Relaxed surfaces of Tm2RuIr3 (P63/mmc)

Miller indices refer to the conventional cell with roughly a = 5.3 Å, c = 8.6 Å. A slab's termination, or an adsorbate's site, needn't be the most stable one. Unless it was free, the lattice is the bulk crystal's, which may come from another functional.

A (10-12) slab (18 Ir, 6 Ru and 12 Tm atoms), relaxed in r2SCAN:
36
Lattice="5.2897 0 0 0 12.5461 0 0 0 24.4694" pbc="T T F"
Tm 0 3.223 7.867
Ir 1.329 0.612 8.248
Ir 3.961 0.612 8.248
Tm 2.645 10.376 8.438
Ir 0 6.339 8.838
Ru 0 8.757 9.139
Ru 2.645 2.465 9.271
Tm 2.645 7.083 9.564
Ir 0 11.404 9.558
Ir 1.293 4.511 10.169
Ir 3.996 4.511 10.169
Tm 0 1.733 10.649
Tm 2.645 12.423 10.832
Ir 1.355 9.679 11.123
Ir 3.935 9.679 11.123
Tm 0 6.928 11.581
Ir 2.645 2.853 11.815
Ru 2.645 5.438 12.235
Ru 0 11.711 12.235
Ir 2.645 8.023 12.655
Tm 0 3.947 12.889
Ir 1.355 1.197 13.346
Ir 3.935 1.197 13.346
Tm 2.645 10.999 13.638
Tm 0 9.142 13.821
Ir 1.293 6.365 14.301
Ir 3.996 6.365 14.301
Tm 2.645 3.793 14.906
Ir 0 12.018 14.912
Ru 2.645 8.411 15.198
Ru 0 2.119 15.33
Ir 0 4.537 15.632
Tm 2.645 0.5 16.032
Ir 1.329 10.263 16.221
Ir 3.961 10.263 16.221
Tm 0 7.653 16.602

A (10-12) slab with C added as an adsorbate (1 C, 36 Ir, 12 Ru and 24 Tm atoms), relaxed in r2SCAN with the first 38 atoms held:
73
Lattice="10.5793 0 0 0 12.5461 0 0 0 24.4694" pbc="T T F"
Tm 0 3.223 6.617
Tm 5.29 3.223 6.617
Ir 1.329 0.612 6.998
Ir 3.961 0.612 6.998
Ir 6.618 0.612 6.998
Ir 9.251 0.612 6.998
Tm 2.645 10.376 7.188
Tm 7.934 10.376 7.188
Ir 0 6.339 7.588
Ir 5.29 6.339 7.588
Ru 0 8.757 7.889
Ru 5.29 8.757 7.889
Ru 2.645 2.465 8.021
Ru 7.934 2.465 8.021
Tm 2.645 7.083 8.314
Tm 7.934 7.083 8.314
Ir 0 11.404 8.308
Ir 5.29 11.404 8.308
Ir 1.293 4.511 8.919
Ir 3.996 4.511 8.919
Ir 6.583 4.511 8.919
Ir 9.286 4.511 8.919
Tm 0 1.733 9.399
Tm 5.29 1.733 9.399
Tm 2.645 12.423 9.582
Tm 7.934 12.423 9.582
Ir 1.355 9.679 9.873
Ir 3.935 9.679 9.873
Ir 6.645 9.679 9.873
Ir 9.224 9.679 9.873
Tm 0 6.928 10.331
Tm 5.29 6.928 10.331
Ir 2.645 2.853 10.565
Ir 7.934 2.853 10.565
Ru 2.645 5.438 10.985
Ru 7.934 5.438 10.985
Ru 0 11.711 10.985
Ru 5.29 11.711 10.985
Ir 2.641 8.03 11.404
Ir 7.93 8.022 11.402
Tm 10.548 3.948 11.64
Tm 5.278 3.933 11.673
Ir 1.358 1.215 12.11
Ir 3.939 1.181 12.086
Ir 6.669 1.151 12.053
Ir 9.232 1.201 12.104
Tm 2.644 11.014 12.404
Tm 7.944 10.991 12.376
Tm 0.006 9.147 12.566
Tm 5.278 9.13 12.565
Ir 1.273 6.373 13.042
Ir 3.97 6.363 13.044
Ir 6.576 6.376 13.068
Ir 9.266 6.366 13.05
Ir 5.31 11.987 13.637
Tm 2.571 3.798 13.659
Tm 7.859 3.802 13.679
Ir 0.019 12.017 13.66
Ru 2.64 8.418 13.949
Ru 7.94 8.416 13.936
Ru 10.557 2.128 14.094
Ru 5.284 1.959 14.172
Ir 10.522 4.545 14.38
Ir 5.16 4.683 14.512
Tm 8.011 0.481 14.786
Tm 2.66 0.565 14.808
Ir 1.341 10.278 14.981
Ir 3.962 10.264 14.98
Ir 6.629 10.265 14.973
Ir 9.26 10.261 14.969
C 4.372 3.102 15.254
Tm 0.019 7.65 15.348
Tm 5.301 7.681 15.376

A (10-12) slab with C added as an adsorbate (1 C, 36 Ir, 12 Ru and 24 Tm atoms), relaxed in r2SCAN with the first 38 atoms held:
73
Lattice="10.5793 0 0 0 12.5461 0 0 0 24.4694" pbc="T T F"
Tm 0 3.223 6.617
Tm 5.29 3.223 6.617
Ir 1.329 0.612 6.998
Ir 3.961 0.612 6.998
Ir 6.618 0.612 6.998
Ir 9.251 0.612 6.998
Tm 2.645 10.376 7.188
Tm 7.934 10.376 7.188
Ir 0 6.339 7.588
Ir 5.29 6.339 7.588
Ru 0 8.757 7.889
Ru 5.29 8.757 7.889
Ru 2.645 2.465 8.021
Ru 7.934 2.465 8.021
Tm 2.645 7.083 8.314
Tm 7.934 7.083 8.314
Ir 0 11.404 8.308
Ir 5.29 11.404 8.308
Ir 1.293 4.511 8.919
Ir 3.996 4.511 8.919
Ir 6.583 4.511 8.919
Ir 9.286 4.511 8.919
Tm 0 1.733 9.399
Tm 5.29 1.733 9.399
Tm 2.645 12.423 9.582
Tm 7.934 12.423 9.582
Ir 1.355 9.679 9.873
Ir 3.935 9.679 9.873
Ir 6.645 9.679 9.873
Ir 9.224 9.679 9.873
Tm 0 6.928 10.331
Tm 5.29 6.928 10.331
Ir 2.645 2.853 10.565
Ir 7.934 2.853 10.565
Ru 2.645 5.438 10.985
Ru 7.934 5.438 10.985
Ru 0 11.711 10.985
Ru 5.29 11.711 10.985
Ir 2.645 8.022 11.39
Ir 7.934 8.03 11.416
Tm 5.296 3.938 11.634
Tm 10.573 3.938 11.635
Ir 1.359 1.194 12.095
Ir 3.932 1.194 12.095
Ir 6.644 1.205 12.084
Ir 9.226 1.204 12.084
Tm 7.935 11.003 12.379
Tm 2.645 10.958 12.456
Tm 0.015 9.132 12.593
Tm 5.276 9.132 12.593
Ir 1.285 6.335 13.011
Ir 4.004 6.333 13.01
Ir 6.579 6.369 13.064
Ir 9.289 6.367 13.064
Tm 2.645 3.768 13.649
Tm 7.934 3.8 13.671
Ir 5.326 12.062 13.661
Ir 10.545 12.061 13.663
Ru 7.935 8.394 13.958
Ru 5.301 2.123 14.081
Ru 10.569 2.123 14.081
Ru 2.647 8.232 14.054
Ir 5.29 4.538 14.382
Ir 10.578 4.538 14.382
Tm 2.646 0.464 14.798
Tm 7.934 0.518 14.791
Ir 6.628 10.271 14.944
Ir 9.245 10.269 14.944
Ir 1.213 10.272 15.057
Ir 4.082 10.277 15.056
Tm 0.054 7.583 15.383
Tm 5.23 7.584 15.382
C 2.65 9.155 15.734

A (10-12) slab with CH3 added as an adsorbate (1 C, 3 H, 36 Ir, 12 Ru and 24 Tm atoms), relaxed in r2SCAN with the first 38 atoms held:
76
Lattice="10.5793 0 0 0 12.5461 0 0 0 24.4694" pbc="T T F"
Tm 0 3.223 6.617
Tm 5.29 3.223 6.617
Ir 1.329 0.612 6.998
Ir 3.961 0.612 6.998
Ir 6.618 0.612 6.998
Ir 9.251 0.612 6.998
Tm 2.645 10.376 7.188
Tm 7.934 10.376 7.188
Ir 0 6.339 7.588
Ir 5.29 6.339 7.588
Ru 0 8.757 7.889
Ru 5.29 8.757 7.889
Ru 2.645 2.465 8.021
Ru 7.934 2.465 8.021
Tm 2.645 7.083 8.314
Tm 7.934 7.083 8.314
Ir 0 11.404 8.308
Ir 5.29 11.404 8.308
Ir 1.293 4.511 8.919
Ir 3.996 4.511 8.919
Ir 6.583 4.511 8.919
Ir 9.286 4.511 8.919
Tm 0 1.733 9.399
Tm 5.29 1.733 9.399
Tm 2.645 12.423 9.582
Tm 7.934 12.423 9.582
Ir 1.355 9.679 9.873
Ir 3.935 9.679 9.873
Ir 6.645 9.679 9.873
Ir 9.224 9.679 9.873
Tm 0 6.928 10.331
Tm 5.29 6.928 10.331
Ir 2.645 2.853 10.565
Ir 7.934 2.853 10.565
Ru 2.645 5.438 10.985
Ru 7.934 5.438 10.985
Ru 0 11.711 10.985
Ru 5.29 11.711 10.985
Ir 2.641 8.023 11.403
Ir 7.938 8.023 11.402
Tm 5.29 3.948 11.635
Tm 0 3.931 11.662
Ir 1.348 1.209 12.12
Ir 3.932 1.196 12.095
Ir 6.65 1.195 12.096
Ir 9.235 1.212 12.119
Tm 2.64 10.992 12.378
Tm 7.94 10.992 12.378
Tm 0 9.133 12.565
Tm 5.289 9.139 12.568
Ir 1.292 6.361 13.035
Ir 9.287 6.364 13.037
Ir 3.992 6.361 13.052
Ir 6.587 6.363 13.052
Tm 2.629 3.794 13.624
Tm 7.95 3.798 13.625
Ir 0.001 11.998 13.637
Ir 5.289 12.008 13.652
Ru 2.643 8.411 13.951
Ru 7.934 8.412 13.951
Ru 5.287 2.126 14.08
Ru 0.004 2.068 14.186
Ir 5.29 4.54 14.378
Ir 10.578 4.627 14.476
Tm 2.698 0.483 14.763
Tm 7.881 0.483 14.76
Ir 1.328 10.265 14.969
Ir 3.961 10.261 14.972
Ir 6.616 10.262 14.973
Ir 9.248 10.268 14.97
Tm 5.288 7.639 15.347
Tm 10.577 7.648 15.343
H 0.027 2.192 16.066
C 0.02 3.354 16.156
H 0.906 3.537 16.771
H 9.718 3.524 16.783

A (10-12) slab with CH3 added as an adsorbate (1 C, 3 H, 36 Ir, 12 Ru and 24 Tm atoms), relaxed in r2SCAN with the first 38 atoms held:
76
Lattice="10.5793 0 0 0 12.5461 0 0 0 24.4694" pbc="T T F"
Tm 0 3.223 6.617
Tm 5.29 3.223 6.617
Ir 1.329 0.612 6.998
Ir 3.961 0.612 6.998
Ir 6.618 0.612 6.998
Ir 9.251 0.612 6.998
Tm 2.645 10.376 7.188
Tm 7.934 10.376 7.188
Ir 0 6.339 7.588
Ir 5.29 6.339 7.588
Ru 0 8.757 7.889
Ru 5.29 8.757 7.889
Ru 2.645 2.465 8.021
Ru 7.934 2.465 8.021
Tm 2.645 7.083 8.314
Tm 7.934 7.083 8.314
Ir 0 11.404 8.308
Ir 5.29 11.404 8.308
Ir 1.293 4.511 8.919
Ir 3.996 4.511 8.919
Ir 6.583 4.511 8.919
Ir 9.286 4.511 8.919
Tm 0 1.733 9.399
Tm 5.29 1.733 9.399
Tm 2.645 12.423 9.582
Tm 7.934 12.423 9.582
Ir 1.355 9.679 9.873
Ir 3.935 9.679 9.873
Ir 6.645 9.679 9.873
Ir 9.224 9.679 9.873
Tm 0 6.928 10.331
Tm 5.29 6.928 10.331
Ir 2.645 2.853 10.565
Ir 7.934 2.853 10.565
Ru 2.645 5.438 10.985
Ru 7.934 5.438 10.985
Ru 0 11.711 10.985
Ru 5.29 11.711 10.985
Ir 2.664 8.022 11.419
Ir 7.915 8.022 11.419
Tm 0 3.948 11.647
Tm 5.29 3.955 11.593
Ir 1.355 1.2 12.094
Ir 3.942 1.217 12.092
Ir 6.638 1.217 12.092
Ir 9.224 1.2 12.094
Tm 2.654 11.007 12.389
Tm 7.925 11.007 12.389
Tm 0 9.143 12.566
Tm 5.29 9.154 12.586
Ir 4.009 6.337 13.037
Ir 6.571 6.334 13.037
Ir 1.295 6.367 13.058
Ir 9.285 6.366 13.057
Tm 2.68 3.809 13.661
Tm 7.901 3.809 13.661
Ir 0 12.018 13.661
Ir 5.29 12.087 13.691
Ru 2.666 8.408 13.954
Ru 7.913 8.408 13.955
Ru 0 2.12 14.078
Ru 5.29 2.256 14.061
Ir 0.001 4.534 14.379
Ir 5.289 4.654 14.641
Tm 2.654 0.52 14.774
Tm 7.924 0.52 14.774
Ir 1.331 10.261 14.963
Ir 3.967 10.289 14.961
Ir 6.61 10.288 14.961
Ir 9.247 10.261 14.962
Tm 10.578 7.655 15.349
Tm 5.29 7.612 15.383
C 5.285 5.336 16.646
H 4.382 5.9 16.96
H 6.187 5.901 16.961
H 5.286 4.458 17.294

A (10-12) slab with CH3 added as an adsorbate (1 C, 3 H, 36 Ir, 12 Ru and 24 Tm atoms), relaxed in r2SCAN with the first 38 atoms held:
76
Lattice="10.5793 0 0 0 12.5461 0 0 0 24.4694" pbc="T T F"
Tm 0 3.223 6.617
Tm 5.29 3.223 6.617
Ir 1.329 0.612 6.998
Ir 3.961 0.612 6.998
Ir 6.618 0.612 6.998
Ir 9.251 0.612 6.998
Tm 2.645 10.376 7.188
Tm 7.934 10.376 7.188
Ir 0 6.339 7.588
Ir 5.29 6.339 7.588
Ru 0 8.757 7.889
Ru 5.29 8.757 7.889
Ru 2.645 2.465 8.021
Ru 7.934 2.465 8.021
Tm 2.645 7.083 8.314
Tm 7.934 7.083 8.314
Ir 0 11.404 8.308
Ir 5.29 11.404 8.308
Ir 1.293 4.511 8.919
Ir 3.996 4.511 8.919
Ir 6.583 4.511 8.919
Ir 9.286 4.511 8.919
Tm 0 1.733 9.399
Tm 5.29 1.733 9.399
Tm 2.645 12.423 9.582
Tm 7.934 12.423 9.582
Ir 1.355 9.679 9.873
Ir 3.935 9.679 9.873
Ir 6.645 9.679 9.873
Ir 9.224 9.679 9.873
Tm 0 6.928 10.331
Tm 5.29 6.928 10.331
Ir 2.645 2.853 10.565
Ir 7.934 2.853 10.565
Ru 2.645 5.438 10.985
Ru 7.934 5.438 10.985
Ru 0 11.711 10.985
Ru 5.29 11.711 10.985
Ir 2.644 8.018 11.401
Ir 7.935 8.024 11.405
Tm -0.001 3.935 11.622
Tm 5.286 3.944 11.632
Ir 1.337 1.219 12.13
Ir 3.922 1.187 12.095
Ir 6.637 1.198 12.1
Ir 9.22 1.193 12.123
Tm 2.639 10.982 12.372
Tm 7.927 11.006 12.397
Tm 5.293 9.141 12.568
Tm 10.57 9.129 12.569
Ir 9.287 6.362 13.047
Ir 1.303 6.355 13.06
Ir 4 6.359 13.051
Ir 6.588 6.356 13.055
Tm 2.648 3.77 13.636
Tm 7.933 3.766 13.613
Ir 10.575 11.962 13.621
Ir 5.283 12.006 13.658
Ru 2.648 8.403 13.943
Ru 7.93 8.403 13.952
Ru 5.296 2.103 14.088
Ru 10.485 2.096 14.215
Ir 0.008 4.523 14.341
Ir 5.296 4.521 14.369
Tm 2.631 0.482 14.747
Tm 7.966 0.498 14.836
Ir 9.25 10.249 14.982
Ir 1.329 10.251 14.976
Ir 3.957 10.254 14.975
Ir 6.617 10.26 14.972
Tm 5.288 7.643 15.348
Tm 10.576 7.631 15.345
C 9.53 1.821 16.198
H 8.517 2.23 16.421
H 9.561 0.771 16.561
H 10.166 2.366 16.893

A (10-12) slab with CH3 added as an adsorbate (1 C, 3 H, 36 Ir, 12 Ru and 24 Tm atoms), relaxed in r2SCAN with the first 38 atoms held:
76
Lattice="10.5793 0 0 0 12.5461 0 0 0 24.4694" pbc="T T F"
Tm 0 3.223 6.617
Tm 5.29 3.223 6.617
Ir 1.329 0.612 6.998
Ir 3.961 0.612 6.998
Ir 6.618 0.612 6.998
Ir 9.251 0.612 6.998
Tm 2.645 10.376 7.188
Tm 7.934 10.376 7.188
Ir 0 6.339 7.588
Ir 5.29 6.339 7.588
Ru 0 8.757 7.889
Ru 5.29 8.757 7.889
Ru 2.645 2.465 8.021
Ru 7.934 2.465 8.021
Tm 2.645 7.083 8.314
Tm 7.934 7.083 8.314
Ir 0 11.404 8.308
Ir 5.29 11.404 8.308
Ir 1.293 4.511 8.919
Ir 3.996 4.511 8.919
Ir 6.583 4.511 8.919
Ir 9.286 4.511 8.919
Tm 0 1.733 9.399
Tm 5.29 1.733 9.399
Tm 2.645 12.423 9.582
Tm 7.934 12.423 9.582
Ir 1.355 9.679 9.873
Ir 3.935 9.679 9.873
Ir 6.645 9.679 9.873
Ir 9.224 9.679 9.873
Tm 0 6.928 10.331
Tm 5.29 6.928 10.331
Ir 2.645 2.853 10.565
Ir 7.934 2.853 10.565
Ru 2.645 5.438 10.985
Ru 7.934 5.438 10.985
Ru 0 11.711 10.985
Ru 5.29 11.711 10.985
Ir 2.644 8.02 11.403
Ir 7.935 8.018 11.402
Tm 0 3.938 11.593
Tm 5.292 3.939 11.634
Ir 1.353 1.197 12.129
Ir 3.934 1.195 12.11
Ir 6.653 1.191 12.108
Ir 9.235 1.211 12.138
Tm 2.658 11.002 12.396
Tm 7.923 10.995 12.388
Tm 0.002 9.118 12.563
Tm 5.288 9.142 12.571
Ir 1.299 6.355 13.056
Ir 3.996 6.357 13.056
Ir 6.584 6.357 13.056
Ir 9.281 6.356 13.056
Tm 2.648 3.751 13.612
Tm 7.933 3.758 13.621
Ir 10.577 11.919 13.589
Ir 5.292 12.017 13.673
Ru 2.657 8.399 13.951
Ru 7.922 8.4 13.95
Ru 5.291 2.087 14.092
Ru 0.017 2.067 14.253
Ir 0.001 4.474 14.294
Ir 5.289 4.514 14.363
Tm 2.467 0.492 14.833
Tm 8.071 0.485 14.808
Ir 1.326 10.233 14.991
Ir 9.249 10.238 14.987
Ir 3.955 10.268 14.972
Ir 6.62 10.263 14.976
Tm 10.578 7.63 15.34
Tm 5.288 7.651 15.35
C 0.118 1.374 16.288
H 9.872 0.726 16.644
H 0.975 0.756 16.653
H 0.115 2.257 16.929

A (10-10) slab (12 Ir, 4 Ru and 8 Tm atoms), relaxed in r2SCAN:
24
Lattice="5.2897 0 0 0 8.5711 0 0 0 22.9865" pbc="T T F"
Ir 2.645 6.428 7.645
Tm 0 4.737 7.724
Tm 0 8.12 7.724
Ir 1.269 2.143 8.579
Ir 4.021 2.143 8.579
Ru 2.645 4.306 9.144
Ru 2.645 8.551 9.144
Ir 1.309 6.428 9.937
Ir 3.981 6.428 9.937
Tm 0 0.567 10.752
Ir 2.645 2.143 10.812
Tm 0 3.719 10.752
Tm 2.645 4.852 12.234
Ir 0 6.428 12.175
Tm 2.645 8.004 12.234
Ir 1.336 2.143 13.05
Ir 3.953 2.143 13.05
Ru 0 0.02 13.843
Ru 0 4.265 13.843
Ir 1.376 6.428 14.407
Ir 3.914 6.428 14.407
Tm 2.645 0.451 15.262
Ir 0 2.143 15.342
Tm 2.645 3.834 15.262

A (10-10) slab with C added as an adsorbate (1 C, 24 Ir, 8 Ru and 16 Tm atoms), relaxed in r2SCAN with the first 24 atoms held:
49
Lattice="5.2897 8.5711 0 -5.2897 8.5711 0 0 0 22.9865" pbc="T T F"
Ir -2.645 6.428 6.395
Ir 2.645 6.428 6.395
Tm 0 4.737 6.474
Tm 0 8.12 6.474
Tm 0 13.308 6.474
Tm 0 16.691 6.474
Ir -1.269 2.143 7.329
Ir 1.269 2.143 7.329
Ir -1.269 10.714 7.329
Ir 1.269 10.714 7.329
Ru -2.645 4.306 7.894
Ru 2.645 4.306 7.894
Ru -2.645 8.551 7.894
Ru 2.645 8.551 7.894
Ir -1.309 6.428 8.687
Ir 1.309 6.428 8.687
Ir -1.309 14.999 8.687
Ir 1.309 14.999 8.687
Tm 0 0.567 9.502
Tm 0 3.719 9.502
Tm 0 9.138 9.502
Tm 0 12.29 9.502
Ir -2.645 10.714 9.562
Ir 2.645 10.714 9.562
Ir 0.005 6.428 10.91
Ir -0.004 14.999 10.91
Tm -2.645 4.84 10.972
Tm 2.645 4.857 11.009
Tm -2.645 8.016 10.972
Tm 2.645 7.999 11.009
Ir -3.956 10.725 11.805
Ir -1.333 10.725 11.804
Ir 1.333 10.702 11.805
Ir 3.957 10.701 11.805
Ru -0.015 4.263 12.588
Ru -5.274 8.592 12.588
Ru -0.015 8.591 12.587
Ru 0.015 12.834 12.588
Ir -3.89 6.427 13.14
Ir -1.4 6.428 13.139
Ir 1.222 6.427 13.3
Ir -1.222 14.999 13.3
Tm -2.644 9.026 14.013
Tm 2.644 12.4 14.012
Ir 0 2.142 14.094
Tm 2.644 9 14.07
Ir 0 10.713 14.094
Tm -2.644 12.426 14.069
C 2.645 6.428 14.516

A (10-10) slab with C added as an adsorbate (1 C, 24 Ir, 8 Ru and 16 Tm atoms), relaxed in r2SCAN with the first 24 atoms held:
49
Lattice="5.2897 8.5711 0 -5.2897 8.5711 0 0 0 22.9865" pbc="T T F"
Ir -2.645 6.428 6.395
Ir 2.645 6.428 6.395
Tm 0 4.737 6.474
Tm 0 8.12 6.474
Tm 0 13.308 6.474
Tm 0 16.691 6.474
Ir -1.269 2.143 7.329
Ir 1.269 2.143 7.329
Ir -1.269 10.714 7.329
Ir 1.269 10.714 7.329
Ru -2.645 4.306 7.894
Ru 2.645 4.306 7.894
Ru -2.645 8.551 7.894
Ru 2.645 8.551 7.894
Ir -1.309 6.428 8.687
Ir 1.309 6.428 8.687
Ir -1.309 14.999 8.687
Ir 1.309 14.999 8.687
Tm 0 0.567 9.502
Tm 0 3.719 9.502
Tm 0 9.138 9.502
Tm 0 12.29 9.502
Ir -2.645 10.714 9.562
Ir 2.645 10.714 9.562
Ir -0.003 6.446 10.921
Ir -0.003 14.982 10.921
Tm -2.637 4.834 11.012
Tm 2.658 4.868 10.981
Tm -2.631 7.989 10.981
Tm 2.653 8.022 11.012
Ir -1.311 2.143 11.781
Ir -3.901 10.714 11.783
Ir -1.307 10.714 11.768
Ir 1.368 10.714 11.851
Ru 0.035 4.283 12.583
Ru -5.254 8.574 12.583
Ru 0.012 8.59 12.572
Ru 0.012 12.837 12.572
Ir -3.948 6.439 13.16
Ir -1.411 6.419 13.155
Ir 1.342 6.418 13.16
Ir 3.879 6.437 13.155
Tm -2.666 9.037 14.024
Tm -2.666 12.39 14.024
Ir -0.044 2.143 14.12
Tm 2.642 9.028 14.105
Ir -0.116 10.714 14.083
Tm 2.642 12.4 14.105
C 3.912 10.714 15.29

A (10-10) slab with CH3 added as an adsorbate (1 C, 3 H, 24 Ir, 8 Ru and 16 Tm atoms), relaxed in r2SCAN with the first 24 atoms held:
52
Lattice="5.2897 8.5711 0 -5.2897 8.5711 0 0 0 22.9865" pbc="T T F"
Ir -2.645 6.428 6.395
Ir 2.645 6.428 6.395
Tm 0 4.737 6.474
Tm 0 8.12 6.474
Tm 0 13.308 6.474
Tm 0 16.691 6.474
Ir -1.269 2.143 7.329
Ir 1.269 2.143 7.329
Ir -1.269 10.714 7.329
Ir 1.269 10.714 7.329
Ru -2.645 4.306 7.894
Ru 2.645 4.306 7.894
Ru -2.645 8.551 7.894
Ru 2.645 8.551 7.894
Ir -1.309 6.428 8.687
Ir 1.309 6.428 8.687
Ir -1.309 14.999 8.687
Ir 1.309 14.999 8.687
Tm 0 0.567 9.502
Tm 0 3.719 9.502
Tm 0 9.138 9.502
Tm 0 12.29 9.502
Ir -2.645 10.714 9.562
Ir 2.645 10.714 9.562
Ir 0.002 6.423 10.931
Ir 0 15.003 10.931
Tm -2.651 4.857 10.981
Tm 2.647 4.854 10.979
Tm -2.644 8.005 10.98
Tm 2.641 8.002 10.981
Ir -1.308 2.144 11.767
Ir -1.31 10.714 11.782
Ir 1.368 10.718 11.832
Ir -3.913 10.714 11.856
Ru -0.032 4.282 12.536
Ru 0.005 8.595 12.59
Ru 5.26 8.582 12.554
Ru -0.003 12.836 12.599
Ir -3.91 6.425 13.164
Ir -1.373 6.428 13.164
Ir 1.381 6.436 13.166
Ir 3.916 6.431 13.164
Tm -2.688 9.034 13.995
Tm 2.692 9.043 14.015
Tm -2.706 12.389 13.994
Tm 2.686 12.399 14.023
Ir -0.135 2.143 14.132
Ir -0.076 10.714 14.09
H 2.767 10.691 15.826
C -1.394 2.289 15.851
H -1.324 3.287 16.326
H 4.217 10.174 16.644

A (10-10) slab with CH3 added as an adsorbate (1 C, 3 H, 24 Ir, 8 Ru and 16 Tm atoms), relaxed in r2SCAN with the first 24 atoms held:
52
Lattice="5.2897 8.5711 0 -5.2897 8.5711 0 0 0 22.9865" pbc="T T F"
Ir -2.645 6.428 6.395
Ir 2.645 6.428 6.395
Tm 0 4.737 6.474
Tm 0 8.12 6.474
Tm 0 13.308 6.474
Tm 0 16.691 6.474
Ir -1.269 2.143 7.329
Ir 1.269 2.143 7.329
Ir -1.269 10.714 7.329
Ir 1.269 10.714 7.329
Ru -2.645 4.306 7.894
Ru 2.645 4.306 7.894
Ru -2.645 8.551 7.894
Ru 2.645 8.551 7.894
Ir -1.309 6.428 8.687
Ir 1.309 6.428 8.687
Ir -1.309 14.999 8.687
Ir 1.309 14.999 8.687
Tm 0 0.567 9.502
Tm 0 3.719 9.502
Tm 0 9.138 9.502
Tm 0 12.29 9.502
Ir -2.645 10.714 9.562
Ir 2.645 10.714 9.562
Ir 0 6.428 10.93
Ir 0 15 10.93
Tm -2.648 4.852 10.977
Tm 2.648 4.853 10.98
Tm -2.641 8.002 10.979
Tm 2.641 8.004 10.977
Ir 1.295 2.143 11.764
Ir -1.377 10.713 11.836
Ir 1.303 10.714 11.78
Ir 3.911 10.713 11.874
Ru 0.026 4.292 12.523
Ru -5.262 8.565 12.522
Ru -0.009 8.598 12.595
Ru -0.012 12.829 12.596
Ir -3.911 6.42 13.164
Ir -1.376 6.436 13.163
Ir 1.379 6.438 13.165
Ir 3.914 6.42 13.163
Tm -2.731 9.029 14.02
Tm 2.692 9.032 13.991
Tm -2.733 12.398 14.02
Tm 2.691 12.395 13.991
Ir 0.156 2.141 14.132
Ir 0.073 10.714 14.09
C -3.933 10.719 15.915
H -3.286 9.857 16.209
H -3.281 11.581 16.204
H 0.606 2.152 16.712

A (10-12) slab with H added as an adsorbate (1 H, 36 Ir, 12 Ru and 24 Tm atoms), relaxed in r2SCAN with the first 38 atoms held:
73
Lattice="10.5793 0 0 0 12.5461 0 0 0 24.4694" pbc="T T F"
Tm 0 3.223 6.617
Tm 5.29 3.223 6.617
Ir 1.329 0.612 6.998
Ir 3.961 0.612 6.998
Ir 6.618 0.612 6.998
Ir 9.251 0.612 6.998
Tm 2.645 10.376 7.188
Tm 7.934 10.376 7.188
Ir 0 6.339 7.588
Ir 5.29 6.339 7.588
Ru 0 8.757 7.889
Ru 5.29 8.757 7.889
Ru 2.645 2.465 8.021
Ru 7.934 2.465 8.021
Tm 2.645 7.083 8.314
Tm 7.934 7.083 8.314
Ir 0 11.404 8.308
Ir 5.29 11.404 8.308
Ir 1.293 4.511 8.919
Ir 3.996 4.511 8.919
Ir 6.583 4.511 8.919
Ir 9.286 4.511 8.919
Tm 0 1.733 9.399
Tm 5.29 1.733 9.399
Tm 2.645 12.423 9.582
Tm 7.934 12.423 9.582
Ir 1.355 9.679 9.873
Ir 3.935 9.679 9.873
Ir 6.645 9.679 9.873
Ir 9.224 9.679 9.873
Tm 0 6.928 10.331
Tm 5.29 6.928 10.331
Ir 2.645 2.853 10.565
Ir 7.934 2.853 10.565
Ru 2.645 5.438 10.985
Ru 7.934 5.438 10.985
Ru 0 11.711 10.985
Ru 5.29 11.711 10.985
Ir 2.647 8.023 11.403
Ir 7.932 8.023 11.403
Tm 5.289 3.947 11.639
Tm 0 3.94 11.658
Ir 1.354 1.195 12.101
Ir 3.933 1.2 12.099
Ir 6.646 1.2 12.1
Ir 9.225 1.194 12.1
Tm 2.643 11.001 12.381
Tm 7.936 11.001 12.381
Tm 0 9.142 12.57
Tm 5.289 9.148 12.569
Ir 1.294 6.367 13.05
Ir 3.995 6.368 13.049
Ir 6.585 6.368 13.049
Ir 9.286 6.368 13.05
Tm 7.94 3.802 13.647
Tm 2.638 3.803 13.652
Ir 0 12.018 13.653
Ir 5.29 12.017 13.658
Ru 2.646 8.418 13.944
Ru 7.931 8.419 13.944
Ru 0 2.109 14.107
Ru 5.289 2.124 14.084
Ir 5.29 4.54 14.38
Ir -0.001 4.583 14.434
Tm 2.657 0.498 14.779
Tm 7.923 0.499 14.779
Ir 1.326 10.269 14.969
Ir 3.958 10.27 14.973
Ir 6.619 10.27 14.973
Ir 9.251 10.27 14.97
Tm 5.288 7.648 15.347
Tm 10.577 7.635 15.346
H 0.008 3.26 15.59
